Relaxed structures: C2/m CuAl(11-2) on P42/mnm TiO2(110)

1 cell of CuAl(11-2) on 3 of TiO2(110), with [1-10] along [1-10]; the film is strained by +4.0% and +2.9% in the plane and −2.5% along its normal. The learned potential PET-MAD placed the film on the substrate, for up to three pairs of terminations. DFT then relaxed up to 6 Å on each side of the interface, with the rest of the substrate held and the rest of the film rigid, and the same atoms of each slab alone.

The interface (25 Al, 25 Cu, 72 O and 36 Ti atoms), relaxed in r2SCAN+rVV10:
158
Lattice="0 6.4877 0 -8.8722 0 0 0 0 44.8" pbc="T T F"
O -8.862 6.484 7.16
O -5.905 6.484 7.16
O -2.947 6.484 7.16
Ti -7.375 0.003 8.222
Ti -4.418 0.003 8.222
Ti -1.461 0.003 8.222
O -7.389 2.026 8.288
O -4.431 2.026 8.288
O -1.474 2.026 8.288
O -7.388 4.46 8.294
O -4.43 4.46 8.294
O -1.473 4.46 8.294
Ti -8.869 3.245 8.616
Ti -5.911 3.245 8.616
Ti -2.954 3.245 8.616
O -5.915 0.003 9.698
O -2.957 0.003 9.698
O 0 0.003 9.698
O -5.915 3.242 10.413
O -2.957 3.242 10.413
O 0 3.242 10.413
Ti -8.861 6.487 11.55
Ti -5.903 6.487 11.55
Ti -2.946 6.487 11.55
O -7.394 1.298 11.659
O -4.436 1.298 11.659
O -1.479 1.298 11.659
O -7.394 5.187 11.659
O -4.437 5.187 11.659
O -1.48 5.187 11.659
Ti -7.394 3.243 11.771
Ti -4.437 3.243 11.771
Ti -1.479 3.243 11.771
O -5.915 3.244 12.947
O -2.957 3.244 12.947
O 0 3.244 12.947
O -5.915 0 13.651
O -2.957 0 13.651
O 0 0 13.651
Ti -7.394 0 14.921
Ti -4.436 0 14.921
Ti -1.479 0 14.921
O -7.394 1.974 14.921
O -4.436 1.974 14.921
O -1.479 1.974 14.921
Ti -5.915 3.244 14.921
Ti -2.957 3.244 14.921
Ti 0 3.244 14.921
O -7.394 4.514 14.921
O -4.436 4.514 14.921
O -1.479 4.514 14.921
O -5.915 0 16.191
O -2.957 0 16.191
O 0 0 16.191
O -5.915 3.244 16.895
O -2.957 3.244 16.895
O 0 3.244 16.895
Ti -5.915 0 18.165
Ti -2.957 0 18.165
Ti 0 0 18.165
O -7.394 1.27 18.165
O -4.436 1.27 18.165
O -1.479 1.27 18.165
Ti -7.394 3.244 18.165
Ti -4.436 3.244 18.165
Ti -1.479 3.244 18.165
O -7.394 5.218 18.165
O -4.436 5.218 18.165
O -1.479 5.218 18.165
O -5.915 3.244 19.434
O -2.957 3.244 19.434
O 0 3.244 19.434
O -5.915 0 20.139
O -2.957 0 20.139
O 0 0 20.139
Ti -1.48 6.483 21.333
Ti -4.451 0.012 21.374
Ti 0 3.227 21.383
Ti -5.917 3.254 21.371
Ti -2.962 3.266 21.361
O -7.405 4.511 21.417
O -4.445 4.519 21.392
O -1.463 4.514 21.418
Ti -7.385 6.478 21.37
O -7.385 1.961 21.451
O -4.435 1.967 21.457
O -1.492 1.963 21.467
O -5.915 6.44 22.739
O -2.965 6.418 22.695
O -8.861 6.471 22.695
O -5.924 3.341 23.441
O -2.987 3.382 23.414
O -8.856 3.265 23.478
Ti -2.897 0.061 24.51
Ti -0.021 6.436 24.519
Ti -5.986 0.077 24.607
O -4.435 1.318 24.584
Ti -1.554 3.254 24.591
O -1.455 1.292 24.67
Ti -4.456 3.248 24.689
Ti -7.367 3.308 24.657
O -7.452 1.303 24.835
O -1.477 5.197 24.788
O -7.398 5.226 24.859
O -4.391 5.336 25.192
O -2.97 3.069 25.942
O -5.885 3.228 26.052
O -8.804 3.164 26.226
Al -4.307 5.909 27.033
Cu -5.769 1.339 27.194
Al -8.474 1.579 27.221
Cu -1.691 0.049 27.438
Al -3.302 2.016 27.371
Al -0.309 4.375 27.616
Cu -7.031 5.856 27.681
Al -5.744 3.613 27.942
Cu -2.82 4.473 28.355
Cu -1.419 2.271 28.878
Cu -0.05 0.175 29.375
Al -6.373 0.993 29.485
Al -2.601 0.214 29.75
Cu -4.84 5.28 29.735
Al -7.423 4.795 29.865
Al -3.435 2.978 30.204
Cu -1.094 4.398 30.158
Al -8.552 2.226 30.662
Cu -5.947 3.077 30.705
Cu -4.509 0.919 31.226
Cu -3.081 5.282 31.727
Al -0.459 6.093 31.849
Al -5.625 5.343 32.2
Cu -7.827 3.926 32.303
Al -1.578 3.49 32.455
Cu -4.203 3.054 32.609
Al -6.404 1.636 32.711
Al -2.728 0.887 33.081
Cu -0.114 1.685 33.127
Cu -7.557 6.041 33.68
Cu -6.087 3.946 34.249
Al -3.435 4.743 34.237
Cu -1.988 2.588 34.731
Al -8.697 3.988 34.689
Al -4.586 2.159 34.911
Cu -7.239 1.698 35.039
Al -0.564 0.276 35.182
Al -5.67 6.136 35.38
Cu -3.089 0.321 35.47
Cu -1.937 4.644 36.326
Cu -4.429 4.073 36.576
Cu -0.34 2.627 36.715
Al -6.73 3.376 36.79
Cu -5.228 1.408 37.195
Al -2.81 2.319 37.185
Cu -1.314 0.4 37.505
Al -7.675 0.925 37.511
Al -8.673 4.961 37.535
Cu -6.136 5.559 37.759
Al -3.636 6.048 37.816

The strained slab of C2/m CuAl(11-2) alone (25 Al and 25 Cu atoms), relaxed in r2SCAN+rVV10:
50
Lattice="0 6.4877 0 -8.8722 0 0 0 0 24" pbc="T T F"
Cu -5.848 1.38 6.605
Al -4.439 5.941 6.821
Al -3.503 2.015 6.877
Cu -1.828 0.001 6.95
Al -8.231 1.651 6.956
Al -0.306 4.388 7.233
Cu -7.014 5.761 7.202
Al -5.742 3.585 7.521
Cu -2.874 4.328 7.721
Cu -1.422 2.251 8.157
Cu -0.09 0.086 8.82
Al -6.265 0.841 8.986
Al -2.658 0.144 9.207
Cu -4.824 5.176 9.331
Al -7.437 4.769 9.472
Al -3.393 2.932 9.725
Cu -1.157 4.33 9.672
Al -8.568 2.164 10.106
Cu -5.958 2.969 10.166
Cu -4.488 0.87 10.769
Cu -3.078 5.23 11.246
Al -0.462 6.058 11.323
Al -5.633 5.283 11.705
Cu -7.836 3.867 11.808
Al -1.587 3.43 11.96
Cu -4.211 2.994 12.114
Al -6.412 1.576 12.216
Al -2.736 0.828 12.585
Cu -0.122 1.625 12.632
Cu -7.565 5.982 13.185
Al -3.443 4.684 13.742
Cu -6.095 3.887 13.754
Cu -1.996 2.529 14.236
Al -8.705 3.928 14.194
Al -4.594 2.099 14.416
Cu -7.247 1.639 14.544
Al -0.572 0.216 14.688
Al -5.678 6.076 14.885
Cu -3.097 0.262 14.975
Cu -1.945 4.585 15.831
Cu -4.438 4.014 16.081
Cu -0.348 2.567 16.22
Al -6.738 3.317 16.295
Cu -5.236 1.348 16.7
Al -2.819 2.26 16.69
Cu -1.323 0.34 17.01
Al -7.684 0.866 17.016
Al -8.681 4.902 17.04
Cu -6.144 5.499 17.264
Al -3.644 5.988 17.321

The interface (25 Al, 25 Cu, 72 O and 36 Ti atoms), relaxed in r2SCAN+rVV10:
158
Lattice="0 6.4877 0 -8.8722 0 0 0 0 44.8" pbc="T T F"
O -8.862 6.484 6.827
O -5.905 6.484 6.827
O -2.947 6.484 6.827
Ti -7.375 0.003 7.888
Ti -4.418 0.003 7.888
Ti -1.461 0.003 7.888
O -7.389 2.026 7.955
O -4.431 2.026 7.955
O -1.474 2.026 7.955
O -7.388 4.46 7.96
O -4.43 4.46 7.96
O -1.473 4.46 7.96
Ti -8.869 3.245 8.282
Ti -5.911 3.245 8.282
Ti -2.954 3.245 8.282
O -5.915 0.003 9.365
O -2.957 0.003 9.365
O 0 0.003 9.365
O -5.915 3.242 10.079
O -2.957 3.242 10.079
O 0 3.242 10.079
Ti -8.861 6.487 11.217
Ti -5.903 6.487 11.217
Ti -2.946 6.487 11.217
O -7.394 1.298 11.326
O -4.436 1.298 11.326
O -1.479 1.298 11.326
O -7.394 5.187 11.326
O -4.437 5.187 11.326
O -1.48 5.187 11.326
Ti -7.394 3.243 11.438
Ti -4.437 3.243 11.438
Ti -1.479 3.243 11.438
O -5.915 3.244 12.614
O -2.957 3.244 12.614
O 0 3.244 12.614
O -5.915 0 13.318
O -2.957 0 13.318
O 0 0 13.318
Ti -7.394 0 14.587
Ti -4.436 0 14.587
Ti -1.479 0 14.587
O -7.394 1.974 14.587
O -4.436 1.974 14.587
O -1.479 1.974 14.587
Ti -5.915 3.244 14.587
Ti -2.957 3.244 14.587
Ti 0 3.244 14.587
O -7.394 4.514 14.587
O -4.436 4.514 14.587
O -1.479 4.514 14.587
O -5.915 0 15.857
O -2.957 0 15.857
O 0 0 15.857
O -5.915 3.244 16.561
O -2.957 3.244 16.561
O 0 3.244 16.561
Ti -5.915 0 17.831
Ti -2.957 0 17.831
Ti 0 0 17.831
O -7.394 1.27 17.831
O -4.436 1.27 17.831
O -1.479 1.27 17.831
Ti -7.394 3.244 17.831
Ti -4.436 3.244 17.831
Ti -1.479 3.244 17.831
O -7.394 5.218 17.831
O -4.436 5.218 17.831
O -1.479 5.218 17.831
O -5.915 3.244 19.101
O -2.957 3.244 19.101
O 0 3.244 19.101
O -5.915 0 19.805
O -2.957 0 19.805
O 0 0 19.805
Ti -5.913 3.24 21.04
Ti -7.394 6.485 21.024
Ti -4.438 6.464 21.009
Ti -1.473 6.47 21.009
O -7.402 1.963 21.109
O -4.441 1.959 21.101
O -1.468 1.959 21.098
Ti -2.95 3.216 21.077
Ti -0.001 3.252 21.075
O -7.397 4.526 21.072
O -4.429 4.523 21.092
O -1.486 4.525 21.082
O -2.952 0 22.382
O -8.869 6.455 22.401
O -5.923 6.462 22.393
O -5.933 3.289 23.034
O -2.924 3.235 23.085
O -0.023 3.308 23.1
Ti -5.889 0.013 24.204
Ti -2.949 0.02 24.181
Ti -0.018 0.011 24.212
Ti -7.379 3.19 24.323
Ti -4.462 3.271 24.297
O -7.396 1.257 24.418
Ti -1.481 3.274 24.398
O -4.426 1.259 24.477
O -1.48 1.256 24.488
O -4.432 5.263 24.459
O -1.477 5.256 24.511
O -7.387 5.261 24.663
O -5.9 3.229 25.5
O -2.995 3.344 25.643
O -0.004 3.148 25.665
Cu -7.279 5.236 26.763
Cu -5.961 3.017 27.396
Al -8.56 3.098 27.439
Al -3.363 3.57 27.378
Al -4.49 1.101 27.802
Cu -1.919 1.471 27.837
Cu -7.033 0.817 28
Al -0.414 5.91 28.012
Al -5.504 5.12 28.479
Cu -2.967 5.815 28.493
Cu -1.497 3.768 29.02
Cu -0.089 1.655 29.564
Al -6.366 2.463 29.717
Al -2.638 1.72 30.118
Cu -4.838 0.288 30.197
Al -7.476 6.324 30.273
Cu -1.198 5.896 30.446
Al -3.413 4.492 30.561
Al -8.624 3.719 30.921
Cu -5.994 4.538 30.988
Cu -4.556 2.43 31.556
Cu -3.098 0.309 32.104
Al -0.481 1.105 32.151
Al -5.68 0.356 32.517
Cu -7.883 5.427 32.62
Al -1.634 4.991 32.772
Cu -4.258 4.555 32.926
Al -6.46 3.137 33.028
Al -2.783 2.389 33.397
Cu -0.157 3.188 33.431
Cu -7.614 1.062 33.966
Cu -6.149 5.422 34.526
Al -3.509 6.236 34.609
Cu -2.063 4.072 35.028
Al -8.711 5.465 34.982
Al -4.648 3.661 35.236
Cu -7.278 3.235 35.37
Al -0.599 1.791 35.468
Al -5.784 1.113 35.642
Cu -3.155 1.84 35.873
Cu -1.811 6.141 36.53
Cu -0.35 4.071 36.982
Al -6.361 4.821 37.124
Al -2.905 4.006 37.441
Cu -5.088 2.643 37.489
Al -3.904 0.245 37.654
Cu -1.399 1.898 37.742
Al -7.651 2.44 37.808
Al -8.6 6.396 37.782
Cu -6.258 0.517 38.06

The strained slab of C2/m CuAl(11-2) alone (25 Al and 25 Cu atoms), relaxed in r2SCAN+rVV10:
50
Lattice="0 6.4877 0 -8.8722 0 0 0 0 24" pbc="T T F"
Al -8.479 2.408 6.62
Cu -5.965 2.867 6.719
Al -4.418 1.016 6.883
Al -3.422 3.485 6.884
Cu -1.919 1.551 6.972
Cu -6.871 0.577 7.276
Al -0.412 6.129 7.26
Al -5.367 5.078 7.624
Cu -7.663 4.375 7.841
Cu -2.894 5.816 7.753
Cu -1.299 3.78 8.147
Cu -0.13 1.625 8.998
Al -6.423 2.321 9.081
Al -2.643 1.67 9.302
Cu -4.84 0.251 9.438
Al -7.492 6.283 9.546
Cu -1.233 5.859 9.734
Al -3.395 4.454 9.786
Al -8.635 3.698 10.225
Cu -5.99 4.494 10.225
Cu -4.532 2.407 10.812
Cu -3.098 0.286 11.37
Al -0.481 1.082 11.416
Al -5.68 0.333 11.782
Cu -7.883 5.404 11.885
Al -1.634 4.968 12.037
Cu -4.258 4.532 12.191
Al -6.46 3.114 12.293
Al -2.783 2.365 12.663
Cu -0.157 3.165 12.696
Cu -7.614 1.039 13.232
Cu -6.149 5.399 13.792
Al -3.509 6.213 13.874
Al -8.711 5.442 14.247
Cu -2.063 4.048 14.293
Al -4.648 3.638 14.501
Cu -7.278 3.212 14.635
Al -0.599 1.768 14.733
Al -5.784 1.09 14.907
Cu -3.155 1.817 15.139
Cu -1.811 6.118 15.795
Cu -0.35 4.048 16.247
Al -6.361 4.798 16.39
Al -2.905 3.983 16.706
Cu -5.088 2.62 16.755
Al -3.904 0.222 16.919
Cu -1.399 1.875 17.007
Al -8.6 6.372 17.047
Al -7.651 2.416 17.073
Cu -6.258 0.494 17.325

The interface (25 Al, 25 Cu, 72 O and 36 Ti atoms), relaxed in r2SCAN+rVV10:
158
Lattice="0 6.4877 0 -8.8722 0 0 0 0 44.8" pbc="T T F"
O -8.862 6.484 6.879
O -5.905 6.484 6.879
O -2.947 6.484 6.879
Ti -7.375 0.003 7.941
Ti -4.418 0.003 7.941
Ti -1.461 0.003 7.941
O -7.389 2.026 8.007
O -4.431 2.026 8.007
O -1.474 2.026 8.007
O -7.388 4.46 8.012
O -4.43 4.46 8.012
O -1.473 4.46 8.012
Ti -8.869 3.245 8.334
Ti -5.911 3.245 8.334
Ti -2.954 3.245 8.334
O -5.915 0.003 9.417
O -2.957 0.003 9.417
O 0 0.003 9.417
O -5.915 3.242 10.131
O -2.957 3.242 10.131
O 0 3.242 10.131
Ti -8.861 6.487 11.269
Ti -5.903 6.487 11.269
Ti -2.946 6.487 11.269
O -7.394 1.298 11.378
O -4.436 1.298 11.378
O -1.479 1.298 11.378
O -7.394 5.187 11.378
O -4.437 5.187 11.378
O -1.48 5.187 11.378
Ti -7.394 3.243 11.49
Ti -4.437 3.243 11.49
Ti -1.479 3.243 11.49
O -5.915 3.244 12.665
O -2.957 3.244 12.665
O 0 3.244 12.665
O -5.915 0 13.37
O -2.957 0 13.37
O 0 0 13.37
Ti -7.394 0 14.639
Ti -4.436 0 14.639
Ti -1.479 0 14.639
O -7.394 1.974 14.639
O -4.436 1.974 14.639
O -1.479 1.974 14.639
Ti -5.915 3.244 14.639
Ti -2.957 3.244 14.639
Ti 0 3.244 14.639
O -7.394 4.514 14.639
O -4.436 4.514 14.639
O -1.479 4.514 14.639
O -5.915 0 15.909
O -2.957 0 15.909
O 0 0 15.909
O -5.915 3.244 16.613
O -2.957 3.244 16.613
O 0 3.244 16.613
Ti -5.915 0 17.883
Ti -2.957 0 17.883
Ti 0 0 17.883
O -7.394 1.27 17.883
O -4.436 1.27 17.883
O -1.479 1.27 17.883
Ti -7.394 3.244 17.883
Ti -4.436 3.244 17.883
Ti -1.479 3.244 17.883
O -7.394 5.218 17.883
O -4.436 5.218 17.883
O -1.479 5.218 17.883
O -5.915 3.244 19.153
O -2.957 3.244 19.153
O 0 3.244 19.153
O -5.915 0 19.857
O -2.957 0 19.857
O 0 0 19.857
Ti -4.438 6.479 21.038
Ti -7.408 0.009 21.09
Ti -2.956 3.229 21.123
Ti -5.914 3.25 21.091
Ti -0.004 3.26 21.118
O -7.396 4.524 21.128
O -4.425 4.52 21.142
O -1.488 4.522 21.137
Ti -1.459 6.486 21.078
O -7.4 1.967 21.167
O -4.441 1.96 21.152
O -1.468 1.961 21.154
O -8.867 6.454 22.438
O -5.914 6.462 22.44
O -2.96 6.486 22.431
O -5.916 3.294 23.097
O -2.927 3.224 23.154
O -0.029 3.325 23.173
Ti -5.888 0.043 24.244
Ti -2.961 0.031 24.225
Ti -7.351 3.191 24.348
Ti -0.028 6.391 24.293
O -7.396 1.262 24.429
Ti -1.5 3.233 24.424
Ti -4.462 3.3 24.406
O -1.481 1.246 24.513
O -4.42 1.262 24.547
O -4.436 5.266 24.53
O -1.501 5.233 24.57
O -7.364 5.246 24.713
O -5.907 3.204 25.57
O -2.987 3.366 25.726
O -8.866 3.1 25.776
Cu -8.667 1.18 26.616
Cu -7.328 5.514 26.837
Al -3.341 3.775 27.442
Cu -5.98 3.232 27.484
Al -8.561 3.481 27.556
Al -4.444 1.34 27.945
Cu -1.92 1.664 27.952
Al -0.491 6.03 28.145
Cu -6.87 0.976 28.224
Al -5.498 5.31 28.548
Cu -3.004 5.993 28.61
Cu -1.533 3.943 29.155
Cu -0.055 1.865 29.631
Al -6.362 2.694 29.844
Al -2.634 1.904 30.235
Cu -4.868 0.485 30.296
Al -7.507 0.02 30.401
Cu -1.222 6.091 30.551
Al -3.446 4.686 30.673
Al -8.631 3.887 31.049
Cu -6.001 4.746 31.113
Cu -4.563 2.616 31.668
Cu -3.106 0.497 32.215
Al -0.489 1.293 32.261
Al -5.688 0.544 32.627
Cu -7.891 5.615 32.73
Al -1.642 5.179 32.882
Cu -4.266 4.743 33.036
Al -6.467 3.325 33.138
Al -2.757 2.555 33.489
Cu -0.16 3.37 33.545
Cu -7.607 1.248 34.036
Cu -6.118 5.599 34.643
Al -3.539 6.454 34.688
Cu -2.053 4.254 35.126
Al -8.692 5.647 35.098
Al -4.657 3.759 35.299
Cu -7.273 3.389 35.486
Al -0.562 1.967 35.599
Cu -3.08 2.038 36.045
Al -6.42 1.035 36.2
Cu -1.854 6.336 36.609
Cu -0.368 4.287 37.107
Al -6.422 4.978 37.239
Al -4.167 0.259 37.441
Cu -5.168 2.733 37.474
Al -2.949 4.168 37.533
Al -8.58 0.13 37.805
Cu -1.318 2.114 37.9
Al -7.674 2.624 38.003

The strained slab of C2/m CuAl(11-2) alone (25 Al and 25 Cu atoms), relaxed in r2SCAN+rVV10:
50
Lattice="0 6.4877 0 -8.8722 0 0 0 0 25.6" pbc="T T F"
Cu -8.667 1.065 7.032
Cu -7.424 5.307 7.613
Cu -6.009 3.222 7.997
Al -8.563 3.229 8.074
Al -3.453 3.781 8.226
Al -4.46 1.317 8.3
Cu -1.874 1.793 8.281
Cu -6.898 0.976 8.653
Al -0.578 6.043 8.656
Al -5.496 5.32 9.078
Cu -3.002 6.086 9.184
Cu -1.495 3.936 9.731
Cu -0.089 1.833 10.241
Al -6.394 2.63 10.388
Al -2.655 1.847 10.641
Cu -4.874 0.49 10.805
Al -7.502 6.476 10.865
Cu -1.207 6.067 11.096
Al -3.454 4.669 11.182
Al -8.609 3.872 11.582
Cu -6.007 4.721 11.627
Cu -4.55 2.6 12.189
Cu -3.106 0.487 12.727
Al -0.489 1.283 12.774
Al -5.688 0.534 13.14
Cu -7.891 5.605 13.243
Al -1.642 5.169 13.395
Cu -4.267 4.733 13.549
Al -6.468 3.315 13.651
Al -2.757 2.546 14.002
Cu -0.16 3.36 14.058
Cu -7.608 1.238 14.549
Cu -6.119 5.589 15.156
Al -3.54 6.444 15.2
Cu -2.054 4.244 15.639
Al -8.693 5.638 15.611
Al -4.658 3.749 15.812
Cu -7.274 3.379 15.999
Al -0.563 1.957 16.112
Cu -3.081 2.028 16.558
Al -6.421 1.025 16.713
Cu -1.855 6.327 17.122
Cu -0.368 4.277 17.62
Al -6.423 4.968 17.752
Al -4.168 0.249 17.954
Cu -5.168 2.723 17.986
Al -2.949 4.158 18.046
Al -8.581 0.12 18.318
Cu -1.318 2.104 18.413
Al -7.675 2.614 18.516
